Relaxed structures from a DFT study of the reaction N-H* + Si2H6 → N-SiH3* + SiH4 (first ligand exchange) on β-Si3N4(0001) with 6.0 NH2 and 6.0 NH per nm²

They can include metastable forms and reference structures, such as a clean host or a free molecule. Learned potentials proposed many of the starting structures, and made any amorphous part.

A slab (H51N69Si47), relaxed in r2SCAN+rVV10 with the first 60 atoms held:
167
Lattice="13.1581 0 0 -6.5791 11.3953 0 0 0 25" pbc="T T F"
H 10.907 0.976 6
H 6.859 1.361 6
H 1.971 1.461 6
H 4.328 4.775 6
H 0.28 5.159 6
H 8.55 5.26 6
H -2.251 8.573 6
H 6.859 8.958 6
H 1.971 9.058 6
H 4.546 1.866 6.36
H -0.657 2.727 6.36
H 9.269 3.005 6.359
H -2.033 5.664 6.36
H 5.922 6.525 6.36
H 2.689 6.803 6.359
H 4.546 9.463 6.36
H -0.657 10.323 6.36
H -3.89 10.602 6.359
N 8.772 0 7.197
Si 10.487 0.212 7.197
Si 7.731 1.379 7.197
Si 1.52 2.207 7.197
N -0.203 2.392 7.197
N 4.609 2.426 7.197
N 8.752 2.779 7.197
N 2.193 3.798 7.197
Si 3.908 4.011 7.197
Si 1.152 5.177 7.197
Si 8.099 6.006 7.197
N -1.97 6.225 7.197
N 6.376 6.191 7.197
N 2.173 6.577 7.197
N -4.386 7.597 7.197
Si -2.672 7.809 7.197
Si 7.731 8.975 7.197
Si 1.52 9.804 7.197
N -0.203 9.989 7.197
N 4.609 10.023 7.197
N -4.406 10.375 7.197
N 4.386 0 8.649
N 10.985 1.02 8.649
N 1.97 1.372 8.649
N 6.783 1.406 8.649
Si 5.059 1.591 8.649
Si -1.152 2.42 8.649
Si 9.251 3.586 8.649
N -2.193 3.799 8.649
N 4.406 4.818 8.649
N 0.203 5.205 8.649
N 8.549 5.171 8.649
Si -1.52 5.389 8.649
Si 5.427 6.218 8.649
Si 2.672 7.384 8.649
N 4.386 7.597 8.649
N -2.173 8.617 8.649
N 1.97 8.969 8.649
N 6.782 9.003 8.649
Si 5.059 9.188 8.649
Si -1.152 10.017 8.649
Si -3.908 11.183 8.649
N 8.771 0 10.13
Si 10.493 0.199 10.101
Si 7.738 1.39 10.102
Si 1.507 2.207 10.102
N -0.217 2.39 10.092
N 4.618 2.412 10.097
N 8.758 2.792 10.091
N 2.194 3.798 10.13
Si 3.914 3.998 10.103
Si 1.161 5.189 10.101
Si 8.084 6.007 10.101
N -1.961 6.213 10.091
N 6.359 6.191 10.095
N 2.181 6.592 10.095
N -4.386 7.598 10.13
Si -2.665 7.798 10.102
Si 7.738 8.988 10.103
Si 1.505 9.804 10.103
N -0.221 9.989 10.098
N 4.617 10.009 10.095
N -4.397 10.39 10.097
Si -1.166 2.408 11.548
Si 9.25 3.606 11.546
Si -1.501 5.382 11.547
N 10.992 1 11.554
N 1.95 1.377 11.561
N 6.797 1.422 11.56
Si 5.076 1.587 11.56
N -2.192 3.798 11.63
N 4.41 4.799 11.558
N 0.218 5.22 11.554
N 8.528 5.174 11.553
Si 5.414 6.206 11.557
Si 2.666 7.402 11.557
N 4.385 7.597 11.649
N -2.167 8.596 11.561
N 1.95 8.975 11.559
N 6.796 9.017 11.558
Si 5.076 9.184 11.557
Si -1.164 10.003 11.561
Si -3.913 11.199 11.56
N 4.386 0 11.655
N -0.167 2.432 12.929
N 4.56 2.451 12.942
N 8.775 2.727 12.926
N -2.025 6.234 12.927
N 6.419 6.216 12.939
N 2.174 6.525 12.939
N -0.157 10.019 12.945
N 4.563 10.048 12.939
N -4.404 10.32 12.943
Si 10.48 0.227 13.02
Si 7.739 1.373 13.014
Si 1.524 2.216 13.018
Si 3.894 4.025 13.023
Si 1.142 5.165 13.02
Si 8.113 6.003 13.018
Si -2.684 7.806 13.016
Si 7.723 8.957 13.022
Si 1.539 9.809 13.024
N 8.775 0.003 13.182
N 2.19 3.8 13.183
N 8.77 7.592 13.181
H 4.166 1.821 13.638
H 9.53 2.684 13.609
H -0.51 3.105 13.614
H -2.435 5.6 13.612
H 2.927 6.484 13.624
H 6.081 6.893 13.622
H 4.145 9.416 13.621
H -3.662 10.293 13.639
H -0.507 10.677 13.638
N 10.919 1.128 14.428
N 2.033 1.387 14.447
N 6.772 1.369 14.449
N 4.335 4.923 14.432
N 0.141 5.098 14.428
N 8.674 5.17 14.426
N -2.219 8.656 14.446
N 6.724 8.886 14.43
N 2.102 8.98 14.43
H 6.132 2.147 14.547
H 1.69 0.444 14.571
H 11.898 1.333 14.565
H 8.368 4.217 14.555
H 5.315 5.132 14.563
H -0.526 5.845 14.559
H 1.788 8.03 14.572
H -1.229 8.82 14.567
H 6.053 9.63 14.564
H -2.166 11.343 14.845
H 10.488 0.801 15.282
H 7.326 1.253 15.288
H 1.91 1.93 15.292
H 3.91 4.593 15.287
H 0.638 4.894 15.283
H 8.602 5.701 15.282
H -2.627 8.277 15.29
H 7.22 8.676 15.285
H 2.046 9.518 15.284
Si 4.442 0.136 16.298
H 4.534 1.582 16.644
H -0.313 8.965 16.915
H -3.397 11.003 16.896
H 0.969 10.99 16.953
Si -0.352 10.4 17.309
H -0.47 10.457 18.79

A slab (H51N69Si47), relaxed in r2SCAN+rVV10 with the first 60 atoms held:
167
Lattice="13.1581 0 0 -6.5791 11.3953 0 0 0 25" pbc="T T F"
H 10.907 0.976 6
H 6.859 1.361 6
H 1.971 1.461 6
H 4.328 4.775 6
H 0.28 5.159 6
H 8.55 5.26 6
H -2.251 8.573 6
H 6.859 8.958 6
H 1.971 9.058 6
H 4.546 1.866 6.36
H -0.657 2.727 6.36
H 9.269 3.005 6.359
H -2.033 5.664 6.36
H 5.922 6.525 6.36
H 2.689 6.803 6.359
H 4.546 9.463 6.36
H -0.657 10.323 6.36
H -3.89 10.602 6.359
N 8.772 0 7.197
Si 10.487 0.212 7.197
Si 7.731 1.379 7.197
Si 1.52 2.207 7.197
N -0.203 2.392 7.197
N 4.609 2.426 7.197
N 8.752 2.779 7.197
N 2.193 3.798 7.197
Si 3.908 4.011 7.197
Si 1.152 5.177 7.197
Si 8.099 6.006 7.197
N -1.97 6.225 7.197
N 6.376 6.191 7.197
N 2.173 6.577 7.197
N -4.386 7.597 7.197
Si -2.672 7.809 7.197
Si 7.731 8.975 7.197
Si 1.52 9.804 7.197
N -0.203 9.989 7.197
N 4.609 10.023 7.197
N -4.406 10.375 7.197
N 4.386 0 8.649
N 10.985 1.02 8.649
N 1.97 1.372 8.649
N 6.783 1.406 8.649
Si 5.059 1.591 8.649
Si -1.152 2.42 8.649
Si 9.251 3.586 8.649
N -2.193 3.799 8.649
N 4.406 4.818 8.649
N 0.203 5.205 8.649
N 8.549 5.171 8.649
Si -1.52 5.389 8.649
Si 5.427 6.218 8.649
Si 2.672 7.384 8.649
N 4.386 7.597 8.649
N -2.173 8.617 8.649
N 1.97 8.969 8.649
N 6.782 9.003 8.649
Si 5.059 9.188 8.649
Si -1.152 10.017 8.649
Si -3.908 11.183 8.649
N 8.772 -0.001 10.131
Si 10.493 0.198 10.101
Si 7.738 1.39 10.102
Si 1.506 2.207 10.102
N -0.218 2.39 10.091
N 4.618 2.412 10.097
N 8.757 2.792 10.091
N 2.194 3.798 10.131
Si 3.915 3.998 10.103
Si 1.161 5.189 10.101
Si 8.084 6.008 10.101
N -1.961 6.214 10.091
N 6.359 6.19 10.095
N 2.182 6.591 10.095
N -4.386 7.598 10.131
Si -2.665 7.798 10.102
Si 7.738 8.988 10.103
Si 1.505 9.804 10.103
N -0.22 9.989 10.097
N 4.618 10.008 10.095
N -4.397 10.39 10.097
Si -1.169 2.409 11.546
Si 9.248 3.606 11.547
Si -1.502 5.382 11.547
N 10.992 1 11.554
N 1.949 1.377 11.561
N 6.797 1.422 11.561
Si 5.077 1.587 11.56
N -2.194 3.799 11.629
N 4.41 4.798 11.559
N 0.217 5.221 11.554
N 8.528 5.175 11.554
Si 5.415 6.205 11.558
Si 2.667 7.401 11.557
N 4.386 7.596 11.649
N -2.167 8.597 11.561
N 1.951 8.974 11.558
N 6.797 9.016 11.559
Si 5.077 9.183 11.557
Si -1.163 10.004 11.56
Si -3.913 11.199 11.56
N 4.386 0 11.656
N -0.17 2.437 12.926
N 4.56 2.451 12.943
N 8.772 2.726 12.927
N -2.023 6.235 12.928
N 6.42 6.216 12.939
N 2.175 6.525 12.939
N -0.157 10.018 12.943
N 4.565 10.048 12.939
N -4.403 10.32 12.942
Si 10.482 0.226 13.019
Si 7.74 1.37 13.015
Si 1.52 2.217 13.016
Si 3.894 4.025 13.024
Si 1.142 5.164 13.02
Si 8.114 6.004 13.019
Si -2.68 7.808 13.017
Si 7.725 8.957 13.023
Si 1.539 9.808 13.023
N 8.777 0.001 13.181
N 2.189 3.799 13.183
N 8.773 7.593 13.182
H 4.167 1.821 13.638
H 9.527 2.687 13.611
H -0.512 3.112 13.609
H -2.436 5.601 13.612
H 2.93 6.479 13.622
H 6.079 6.888 13.625
H 4.148 9.416 13.623
H -3.662 10.296 13.639
H -0.507 10.67 13.642
N 10.922 1.129 14.426
N 6.772 1.355 14.448
N 4.333 4.923 14.432
N 0.143 5.094 14.428
N 8.674 5.171 14.427
N -2.213 8.657 14.448
N 6.728 8.889 14.432
N 2.097 8.978 14.432
N 2.007 1.383 14.45
H 1.657 0.439 14.552
H 11.901 1.34 14.555
H 6.139 2.137 14.558
H 8.363 4.219 14.56
H 5.312 5.126 14.573
H -0.527 5.838 14.563
H 1.789 8.025 14.564
H -1.223 8.825 14.571
H 6.057 9.632 14.565
H 4.39 0.05 14.799
H 10.5 0.798 15.283
H 7.314 1.215 15.291
H 1.844 1.921 15.291
H 3.894 4.607 15.286
H 0.64 4.884 15.282
H 8.606 5.704 15.282
H -2.623 8.278 15.292
H 7.226 8.683 15.287
H 2.025 9.512 15.286
Si -2.258 11.359 16.259
H -3.515 10.679 16.685
H -1.113 10.559 16.78
H 5.571 2.864 16.879
H 3.178 2.879 16.994
Si 4.388 2.063 17.296
H 4.453 1.906 18.774

A slab (H51N69Si47), relaxed in r2SCAN+rVV10 with the first 60 atoms held:
167
Lattice="13.1581 0 0 -6.5791 11.3953 0 0 0 25" pbc="T T F"
H 10.907 0.976 6
H 6.859 1.361 6
H 1.971 1.461 6
H 4.328 4.775 6
H 0.28 5.159 6
H 8.55 5.26 6
H -2.251 8.573 6
H 6.859 8.958 6
H 1.971 9.058 6
H 4.546 1.866 6.36
H -0.657 2.727 6.36
H 9.269 3.005 6.359
H -2.033 5.664 6.36
H 5.922 6.525 6.36
H 2.689 6.803 6.359
H 4.546 9.463 6.36
H -0.657 10.323 6.36
H -3.89 10.602 6.359
N 8.772 0 7.197
Si 10.487 0.212 7.197
Si 7.731 1.379 7.197
Si 1.52 2.207 7.197
N -0.203 2.392 7.197
N 4.609 2.426 7.197
N 8.752 2.779 7.197
N 2.193 3.798 7.197
Si 3.908 4.011 7.197
Si 1.152 5.177 7.197
Si 8.099 6.006 7.197
N -1.97 6.225 7.197
N 6.376 6.191 7.197
N 2.173 6.577 7.197
N -4.386 7.597 7.197
Si -2.672 7.809 7.197
Si 7.731 8.975 7.197
Si 1.52 9.804 7.197
N -0.203 9.989 7.197
N 4.609 10.023 7.197
N -4.406 10.375 7.197
N 4.386 0 8.649
N 10.985 1.02 8.649
N 1.97 1.372 8.649
N 6.783 1.406 8.649
Si 5.059 1.591 8.649
Si -1.152 2.42 8.649
Si 9.251 3.586 8.649
N -2.193 3.799 8.649
N 4.406 4.818 8.649
N 0.203 5.205 8.649
N 8.549 5.171 8.649
Si -1.52 5.389 8.649
Si 5.427 6.218 8.649
Si 2.672 7.384 8.649
N 4.386 7.597 8.649
N -2.173 8.617 8.649
N 1.97 8.969 8.649
N 6.782 9.003 8.649
Si 5.059 9.188 8.649
Si -1.152 10.017 8.649
Si -3.908 11.183 8.649
N 8.772 0 10.132
Si 10.493 0.2 10.102
Si 7.738 1.39 10.102
Si 1.506 2.208 10.102
N -0.219 2.392 10.095
N 4.617 2.413 10.094
N 8.76 2.792 10.095
N 2.193 3.799 10.131
Si 3.914 3.999 10.101
Si 1.159 5.189 10.102
Si 8.085 6.007 10.102
N -1.961 6.212 10.095
N 6.36 6.19 10.095
N 2.181 6.591 10.095
N -4.386 7.597 10.131
Si -2.665 7.797 10.101
Si 7.738 8.987 10.102
Si 1.506 9.805 10.101
N -0.219 9.988 10.094
N 4.617 10.01 10.095
N -4.399 10.389 10.095
N 4.385 -0.001 11.647
N 10.989 1.004 11.556
N 1.952 1.376 11.556
N 6.795 1.42 11.555
Si 5.075 1.585 11.554
Si -1.163 2.409 11.556
Si 9.247 3.603 11.556
N 4.411 4.801 11.555
N 0.217 5.22 11.558
N 8.532 5.175 11.556
Si -1.503 5.387 11.558
Si 5.416 6.207 11.556
Si 2.667 7.4 11.557
N 4.386 7.597 11.65
N -2.168 8.599 11.555
N 1.951 8.973 11.556
N 6.794 9.016 11.556
Si 5.075 9.184 11.556
Si -1.164 10.005 11.555
Si -3.913 11.198 11.556
N -2.192 3.8 11.65
N -0.157 2.419 12.938
N 4.562 2.449 12.936
N 8.752 2.727 12.938
N 6.421 6.218 12.937
N -2.015 6.253 12.941
N 2.176 6.524 12.942
N -0.158 10.019 12.937
N 4.562 10.051 12.937
N -4.407 10.322 12.938
Si 10.476 0.228 13.019
Si 7.722 1.365 13.019
Si 1.538 2.208 13.02
Si 3.9 4.022 13.017
Si 1.146 5.16 13.021
Si 8.116 6.007 13.019
Si -2.683 7.825 13.019
Si 7.722 8.959 13.019
Si 1.536 9.81 13.016
N 8.771 0.003 13.182
N 2.195 3.798 13.183
N -4.387 7.597 13.183
H 4.145 1.816 13.618
H 9.508 2.682 13.621
H -0.498 3.094 13.621
H -2.432 5.62 13.623
H 2.939 6.47 13.617
H 6.081 6.893 13.621
H 4.147 9.418 13.62
H -3.65 10.276 13.62
H -0.497 10.7 13.617
N 10.915 1.129 14.427
N 6.722 1.292 14.426
N 2.099 1.379 14.428
N 4.345 4.918 14.425
N 0.148 5.089 14.429
N 8.674 5.176 14.428
N -2.246 8.734 14.423
N 6.721 8.888 14.427
N 2.099 8.977 14.421
H 1.803 8.018 14.539
H 1.787 0.429 14.567
H 11.895 1.33 14.565
H 6.053 2.036 14.565
H 8.363 4.225 14.561
H 5.325 5.123 14.559
H -0.521 5.831 14.575
H -1.266 8.941 14.553
H 6.056 9.637 14.562
H 10.478 0.81 15.281
H 7.212 1.069 15.281
H 2.046 1.917 15.282
H 3.91 4.597 15.278
H 0.63 4.841 15.281
H 8.604 5.711 15.283
H -2.667 8.402 15.28
H 7.217 8.676 15.281
H 2.035 9.502 15.281
H 3.289 7.022 16.324
H -0.448 7.512 16.441
H 2.122 5.105 17.216
Si 2.431 6.546 17.435
Si 0.455 7.787 17.586
H 0.769 9.24 17.603
H 3.183 6.657 18.713
H -0.257 7.452 18.847

A slab (H51N69Si47), relaxed in r2SCAN+rVV10 with the first 60 atoms held:
167
Lattice="13.1581 0 0 -6.5791 11.3953 0 0 0 25" pbc="T T F"
H 10.907 0.976 6
H 6.859 1.361 6
H 1.971 1.461 6
H 4.328 4.775 6
H 0.28 5.159 6
H 8.55 5.26 6
H -2.251 8.573 6
H 6.859 8.958 6
H 1.971 9.058 6
H 4.546 1.866 6.36
H -0.657 2.727 6.36
H 9.268 3.005 6.359
H -2.033 5.664 6.36
H 5.922 6.525 6.36
H 2.69 6.803 6.359
H 4.546 9.463 6.36
H -0.657 10.323 6.36
H -3.89 10.602 6.359
N 8.772 0 7.197
Si 10.487 0.212 7.197
Si 7.731 1.378 7.197
Si 1.52 2.207 7.197
N -0.203 2.392 7.197
N 4.609 2.426 7.197
N 8.752 2.779 7.197
N 2.193 3.798 7.197
Si 3.908 4.011 7.197
Si 1.152 5.177 7.197
Si 8.099 6.006 7.197
N -1.97 6.225 7.197
N 6.376 6.19 7.197
N 2.173 6.577 7.197
N -4.386 7.597 7.197
Si -2.672 7.809 7.197
Si 7.731 8.975 7.197
Si 1.52 9.804 7.197
N -0.203 9.989 7.197
N 4.609 10.023 7.197
N -4.406 10.375 7.197
N 4.386 0 8.649
N 10.985 1.02 8.649
N 1.97 1.372 8.649
N 6.782 1.406 8.649
Si 5.059 1.591 8.649
Si -1.152 2.42 8.649
Si 9.251 3.586 8.649
N -2.193 3.798 8.649
N 4.406 4.818 8.649
N 0.203 5.205 8.649
N 8.549 5.171 8.649
Si -1.52 5.39 8.649
Si 5.427 6.218 8.649
Si 2.672 7.384 8.649
N 4.386 7.597 8.649
N -2.173 8.617 8.649
N 1.97 8.969 8.649
N 6.782 9.003 8.649
Si 5.059 9.188 8.649
Si -1.152 10.017 8.649
Si -3.908 11.183 8.649
N 8.773 -0.001 10.131
Si 10.494 0.2 10.104
Si 7.739 1.391 10.101
Si 1.504 2.209 10.101
N -0.22 2.392 10.096
N 4.618 2.416 10.092
N 8.761 2.793 10.095
N 2.193 3.799 10.13
Si 3.914 3.999 10.103
Si 1.159 5.189 10.103
Si 8.084 6.006 10.103
N -1.962 6.21 10.096
N 6.359 6.19 10.097
N 2.182 6.592 10.097
N -4.387 7.597 10.131
Si -2.666 7.796 10.101
Si 7.737 8.987 10.103
Si 1.506 9.805 10.102
N -0.218 9.987 10.092
N 4.618 10.008 10.098
N -4.401 10.389 10.092
Si 5.077 1.584 11.548
Si -1.169 10.007 11.547
Si -3.91 11.203 11.548
N 4.385 0.001 11.63
N 10.99 1 11.56
N 1.95 1.377 11.554
N 6.796 1.423 11.555
Si -1.164 2.407 11.558
Si 9.246 3.603 11.558
N -2.193 3.798 11.65
N 4.412 4.799 11.561
N 0.218 5.219 11.559
N 8.53 5.176 11.559
Si -1.503 5.385 11.558
Si 5.416 6.206 11.56
Si 2.666 7.401 11.56
N -2.167 8.597 11.554
N 1.949 8.974 11.56
N 6.797 9.019 11.561
Si 5.077 9.184 11.561
N 4.386 7.597 11.655
N -0.158 2.418 12.94
N 4.557 2.438 12.929
N 8.753 2.726 12.94
N -2.015 6.25 12.939
N 6.422 6.22 12.942
N 2.176 6.523 12.942
N -0.17 10.035 12.926
N 4.559 10.047 12.943
N -4.388 10.324 12.928
Si 10.473 0.226 13.025
Si 7.721 1.366 13.02
Si 1.536 2.207 13.019
Si 3.899 4.01 13.017
Si 1.146 5.159 13.023
Si 8.118 6.01 13.023
Si -2.677 7.824 13.019
Si 7.738 8.968 13.017
Si 1.52 9.814 13.015
N 8.768 0.001 13.183
N 2.194 3.796 13.182
N -4.382 7.598 13.182
H 4.145 1.804 13.613
H 9.508 2.682 13.624
H -0.499 3.09 13.626
H -2.431 5.618 13.623
H 2.918 6.497 13.638
H 6.073 6.874 13.64
H 4.167 9.416 13.639
H -3.634 10.285 13.612
H -0.511 10.71 13.609
N 10.913 1.122 14.435
N 6.721 1.295 14.428
N 2.101 1.375 14.425
N 4.364 4.862 14.448
N 0.149 5.092 14.433
N 8.676 5.18 14.432
N -2.236 8.726 14.426
N 6.769 8.946 14.447
N 2.005 8.978 14.449
H 1.651 8.035 14.545
H 1.788 0.424 14.561
H 11.892 1.325 14.574
H 6.052 2.039 14.563
H 8.367 4.227 14.565
H 5.353 5.033 14.571
H -0.521 5.836 14.564
H -1.258 8.938 14.556
H 6.13 9.72 14.57
H 4.404 7.644 14.841
H 10.478 0.8 15.288
H 7.218 1.085 15.283
H 2.033 1.91 15.28
H 3.956 4.479 15.291
H 0.651 4.891 15.287
H 8.609 5.714 15.287
H -2.662 8.4 15.283
H 7.3 8.779 15.292
H 1.831 9.515 15.289
Si 4.229 7.536 16.291
H 2.941 6.867 16.622
H 5.33 6.711 16.869
H 5.497 10.397 16.979
H 3.103 10.466 17.006
Si 4.283 9.624 17.352
H 4.29 9.46 18.83

A slab (H47N69Si46), relaxed in r2SCAN+rVV10 with the first 60 atoms held:
162
Lattice="13.1581 0 0 -6.5791 11.3953 0 0 0 25" pbc="T T F"
H 10.907 0.976 6
H 6.859 1.361 6
H 1.971 1.461 6
H 4.328 4.775 6
H 0.28 5.159 6
H 8.55 5.26 6
H -2.251 8.573 6
H 6.859 8.958 6
H 1.971 9.058 6
H 4.546 1.866 6.36
H -0.657 2.727 6.36
H 9.269 3.005 6.359
H -2.033 5.664 6.36
H 5.922 6.525 6.36
H 2.689 6.803 6.359
H 4.546 9.463 6.36
H -0.657 10.323 6.36
H -3.89 10.602 6.359
N 8.772 0 7.197
Si 10.487 0.212 7.197
Si 7.731 1.379 7.197
Si 1.52 2.207 7.197
N -0.203 2.392 7.197
N 4.609 2.426 7.197
N 8.752 2.779 7.197
N 2.193 3.798 7.197
Si 3.908 4.011 7.197
Si 1.152 5.177 7.197
Si 8.099 6.006 7.197
N -1.97 6.225 7.197
N 6.376 6.191 7.197
N 2.173 6.577 7.197
N -4.386 7.597 7.197
Si -2.672 7.809 7.197
Si 7.731 8.975 7.197
Si 1.52 9.804 7.197
N -0.203 9.989 7.197
N 4.609 10.023 7.197
N -4.406 10.375 7.197
N 4.386 0 8.649
N 10.985 1.02 8.649
N 1.97 1.372 8.649
N 6.783 1.406 8.649
Si 5.059 1.591 8.649
Si -1.152 2.42 8.649
Si 9.251 3.586 8.649
N -2.193 3.799 8.649
N 4.406 4.818 8.649
N 0.203 5.205 8.649
N 8.549 5.171 8.649
Si -1.52 5.389 8.649
Si 5.427 6.218 8.649
Si 2.672 7.384 8.649
N 4.386 7.597 8.649
N -2.173 8.617 8.649
N 1.97 8.969 8.649
N 6.782 9.003 8.649
Si 5.059 9.188 8.649
Si -1.152 10.017 8.649
Si -3.908 11.183 8.649
Si 10.492 0.201 10.102
Si 7.738 1.39 10.103
Si 1.506 2.208 10.102
N -0.219 2.392 10.094
N 4.619 2.414 10.095
N 8.76 2.792 10.094
N 2.193 3.799 10.131
Si 3.915 3.998 10.102
Si 1.159 5.189 10.102
Si 8.086 6.006 10.102
N -1.962 6.212 10.094
N 6.361 6.191 10.094
N 2.182 6.591 10.095
N -4.386 7.597 10.131
Si -2.665 7.797 10.102
Si 7.739 8.987 10.102
Si 1.505 9.804 10.102
N -0.219 9.988 10.094
N 4.617 10.01 10.095
N -4.399 10.389 10.094
N 2.193 11.394 10.135
N 4.384 0.002 11.645
N 10.989 1.003 11.556
N 1.951 1.377 11.556
N 6.797 1.419 11.558
Si 5.077 1.586 11.557
Si -1.163 2.409 11.556
Si 9.246 3.601 11.557
N -2.193 3.799 11.648
N 4.411 4.802 11.556
N 0.216 5.222 11.557
N 8.531 5.174 11.556
Si -1.505 5.386 11.556
Si 5.418 6.206 11.556
Si 2.67 7.4 11.555
N -2.169 8.6 11.556
N 1.948 8.97 11.559
N 6.796 9.016 11.556
Si 5.077 9.185 11.554
Si -1.167 10.007 11.553
Si -3.913 11.199 11.555
N 4.388 7.598 11.651
N -0.155 2.426 12.934
N 4.564 2.452 12.938
N 8.754 2.723 12.937
N 6.423 6.22 12.937
N -2.019 6.252 12.937
N 2.189 6.515 12.941
N -0.16 10.027 12.931
N 4.564 10.055 12.934
N -4.405 10.323 12.937
Si 10.478 0.234 13.024
Si 7.721 1.364 13.028
Si 1.538 2.208 13.02
Si 3.9 4.022 13.018
Si 1.144 5.157 13.019
Si 8.118 6.007 13.02
Si -2.681 7.826 13.021
Si 7.724 8.961 13.02
Si 1.529 9.812 13.018
N 2.195 3.798 13.182
N -4.387 7.598 13.184
N 2.195 11.393 13.199
H 4.154 1.819 13.624
H 9.508 2.682 13.623
H -0.496 3.101 13.618
H -2.433 5.619 13.621
H 2.973 6.417 13.588
H 6.083 6.897 13.619
H 4.214 9.416 13.642
H -3.649 10.279 13.62
H -0.504 10.698 13.618
H 1.819 7.939 14.34
N 10.922 1.146 14.42
N 6.721 1.292 14.429
N 2.098 1.377 14.426
N 4.336 4.933 14.421
N 0.144 5.096 14.425
N 8.678 5.175 14.426
N -2.237 8.728 14.425
N 1.984 8.939 14.435
N 6.722 8.894 14.429
H 11.902 1.357 14.542
H 1.789 0.425 14.558
H 6.059 2.037 14.586
H 8.368 4.224 14.563
H 5.316 5.137 14.555
H -0.523 5.844 14.554
H -1.257 8.931 14.56
H 6.087 9.664 14.59
H 10.504 0.824 15.281
H 7.186 1.008 15.279
H 2.033 1.909 15.283
H 3.904 4.616 15.278
H 0.64 4.895 15.283
H 8.626 5.709 15.282
H -2.669 8.412 15.282
H 7.216 8.651 15.276
Si 2.352 9.525 15.995
H 3.757 10.014 16.121
H 1.489 10.665 16.418
H 2.175 8.425 16.978

A slab (H47N69Si46), relaxed in r2SCAN+rVV10 with the first 60 atoms held:
162
Lattice="13.1581 0 0 -6.5791 11.3953 0 0 0 25" pbc="T T F"
H 10.907 0.976 6
H 6.859 1.361 6
H 1.971 1.461 6
H 4.328 4.775 6
H 0.28 5.159 6
H 8.55 5.26 6
H -2.251 8.573 6
H 6.859 8.958 6
H 1.971 9.058 6
H 4.546 1.866 6.36
H -0.657 2.727 6.36
H 9.269 3.005 6.359
H -2.033 5.664 6.36
H 5.922 6.525 6.36
H 2.689 6.803 6.359
H 4.546 9.463 6.36
H -0.657 10.323 6.36
H -3.89 10.602 6.359
N 8.772 0 7.197
Si 10.487 0.212 7.197
Si 7.731 1.379 7.197
Si 1.52 2.207 7.197
N -0.203 2.392 7.197
N 4.609 2.426 7.197
N 8.752 2.779 7.197
N 2.193 3.798 7.197
Si 3.908 4.011 7.197
Si 1.152 5.177 7.197
Si 8.099 6.006 7.197
N -1.97 6.225 7.197
N 6.376 6.191 7.197
N 2.173 6.577 7.197
N -4.386 7.597 7.197
Si -2.672 7.809 7.197
Si 7.731 8.975 7.197
Si 1.52 9.804 7.197
N -0.203 9.989 7.197
N 4.609 10.023 7.197
N -4.406 10.375 7.197
N 4.386 0 8.649
N 10.985 1.02 8.649
N 1.97 1.372 8.649
N 6.783 1.406 8.649
Si 5.059 1.591 8.649
Si -1.152 2.42 8.649
Si 9.251 3.586 8.649
N -2.193 3.799 8.649
N 4.406 4.818 8.649
N 0.203 5.205 8.649
N 8.549 5.171 8.649
Si -1.52 5.389 8.649
Si 5.427 6.218 8.649
Si 2.672 7.384 8.649
N 4.386 7.597 8.649
N -2.173 8.617 8.649
N 1.97 8.969 8.649
N 6.782 9.003 8.649
Si 5.059 9.188 8.649
Si -1.152 10.017 8.649
Si -3.908 11.183 8.649
Si 10.493 0.201 10.102
Si 7.738 1.39 10.103
Si 1.506 2.208 10.102
N -0.219 2.392 10.094
N 4.619 2.413 10.095
N 8.76 2.792 10.094
N 2.193 3.799 10.131
Si 3.915 3.998 10.102
Si 1.159 5.189 10.102
Si 8.086 6.006 10.102
N -1.961 6.212 10.094
N 6.361 6.191 10.094
N 2.182 6.591 10.095
N -4.386 7.597 10.131
Si -2.665 7.797 10.102
Si 7.739 8.987 10.102
Si 1.505 9.804 10.102
N -0.219 9.988 10.094
N 4.617 10.01 10.095
N -4.399 10.389 10.094
N 2.193 11.394 10.135
N 4.384 0.001 11.646
N 10.989 1.003 11.556
N 1.952 1.377 11.556
N 6.797 1.418 11.558
Si 5.078 1.586 11.557
Si -1.164 2.409 11.556
Si 9.245 3.601 11.557
N -2.193 3.799 11.648
N 4.411 4.802 11.556
N 0.216 5.222 11.557
N 8.531 5.175 11.556
Si -1.505 5.386 11.556
Si 5.418 6.206 11.556
Si 2.67 7.4 11.554
N -2.169 8.6 11.556
N 1.948 8.97 11.558
N 6.796 9.016 11.556
Si 5.077 9.185 11.554
Si -1.166 10.007 11.553
Si -3.913 11.2 11.556
N 4.388 7.598 11.651
N -0.155 2.426 12.934
N 4.566 2.452 12.938
N 8.753 2.723 12.937
N 6.423 6.219 12.938
N -2.018 6.252 12.937
N 2.19 6.514 12.94
N -0.16 10.026 12.931
N 4.563 10.055 12.934
N -4.406 10.323 12.938
Si 10.478 0.234 13.024
Si 7.72 1.364 13.028
Si 1.539 2.208 13.02
Si 3.9 4.022 13.018
Si 1.145 5.157 13.019
Si 8.118 6.007 13.02
Si -2.681 7.826 13.021
Si 7.724 8.961 13.02
Si 1.53 9.812 13.017
N 2.196 3.798 13.182
N -4.387 7.598 13.185
N 2.194 11.393 13.2
H 4.16 1.819 13.626
H 9.506 2.683 13.624
H -0.495 3.101 13.618
H -2.434 5.62 13.62
H 2.974 6.415 13.587
H 6.082 6.895 13.62
H 4.211 9.416 13.642
H -3.651 10.282 13.622
H -0.505 10.693 13.62
H 1.824 7.935 14.331
N 10.923 1.147 14.419
N 6.722 1.293 14.43
N 2.097 1.378 14.428
N 4.336 4.933 14.422
N 0.145 5.097 14.426
N 8.679 5.176 14.427
N -2.239 8.727 14.426
N 1.988 8.935 14.431
N 6.722 8.894 14.43
H 11.903 1.36 14.538
H 1.784 0.428 14.566
H 6.065 2.041 14.594
H 8.368 4.226 14.567
H 5.316 5.137 14.559
H -0.524 5.843 14.554
H -1.259 8.926 14.57
H 6.089 9.665 14.591
H 10.51 0.82 15.282
H 7.187 1 15.278
H 2.038 1.914 15.282
H 3.9 4.62 15.278
H 0.64 4.895 15.284
H 8.632 5.712 15.282
H -2.681 8.416 15.28
H 7.215 8.648 15.276
Si 2.315 9.517 16.002
H 3.691 10.076 16.143
H 1.391 10.602 16.441
H 2.191 8.392 16.965
